Relaxed structures from a DFT study of the gas-phase protolysis NbCl5 + (CH3)2NNH2 → Nb(CH3N(CH3)NH)Cl4 + HCl

They can include metastable forms and fragments. Learned potentials proposed many of the starting structures.

The reactants' complex (2 C, 5 Cl, 8 H, 2 N and 1 Nb atoms, singlet), relaxed in ωB97X-D3(BJ):
18
pbc="F F F"
Nb -0.633 0.658 2.213
Cl -0.067 2.692 1.253
Cl -2.841 1.019 1.523
Cl 1.587 0.095 2.326
Cl -1.168 -1.58 2.529
Cl -0.924 1.362 4.331
C 0.097 -1.381 -1.848
H -0.559 -2.204 -1.524
H 0.984 -1.821 -2.324
H -0.44 -0.763 -2.598
N 0.524 -0.607 -0.688
C 1.424 0.472 -1.069
H 0.944 1.183 -1.775
H 1.752 1.023 -0.181
H 2.304 0.031 -1.555
N -0.623 -0.057 -0.036
H -1.311 -0.803 0.029
H -1.051 0.681 -0.606
